Relaxed structures: I-42d CuInSe2(110) on Fd-3m Ge(110)

1 cell of CuInSe2(110) on 2 of Ge(110), with [1-1-1] along [1-1-2]; the film is strained by −2.2% and −2.6% in the plane and +2.4% along its normal. The learned potential PET-MAD placed the film on the substrate, for up to three pairs of terminations. DFT then relaxed up to 6 Å on each side of the interface, with the rest of the substrate held and the rest of the film rigid, and the same atoms of each slab alone.

The strained slab of I-42d CuInSe2(110) alone (11 Cu, 11 In and 22 Se atoms), relaxed in r2SCAN+rVV10:
44
Lattice="4.0008 5.658 0 -4.0008 5.658 0 0 0 34.56" pbc="T T F"
Se -2.267 5.113 6.511
Se 2.026 5.163 6.704
In -0.217 6.198 7.406
Cu -0.024 0.606 7.47
Cu -2.042 4.141 8.665
Se -0.201 2.485 8.84
In 2.022 3.833 8.922
Se 0.187 8.108 9.081
Se -1.946 5.245 10.844
In -0.072 1.067 11.01
Cu -0.047 6.701 11.009
Se 1.831 5.221 11.133
Se -0.167 8.072 12.969
In -2.045 3.889 13.093
Cu 1.954 3.879 13.094
Se 0.076 2.413 13.221
Se 2.078 5.244 15.06
Cu -0.046 1.052 15.189
In -0.046 6.717 15.189
Se -2.169 5.242 15.314
Se -0.167 2.414 17.157
Cu -2.047 3.879 17.283
In 1.955 3.889 17.282
Se 0.076 8.071 17.41
Se -1.923 5.244 19.249
In -0.046 1.058 19.377
Cu -0.046 6.71 19.377
Se 1.832 5.242 19.503
Se -0.167 8.072 21.345
In -2.045 3.889 21.47
Cu 1.954 3.879 21.471
Se 0.076 2.413 21.598
Se 2.078 5.219 23.435
Cu -0.043 1.036 23.552
In -0.015 6.73 23.558
Se -2.14 5.249 23.713
Se -0.273 2.449 25.481
In 1.884 3.825 25.642
Se 0.11 8.147 25.725
Cu -2.051 4.143 25.882
In 0.111 0.535 27.143
Cu -0.069 6.262 27.092
Se 1.882 5.146 27.862
Se -1.839 5.109 28.042
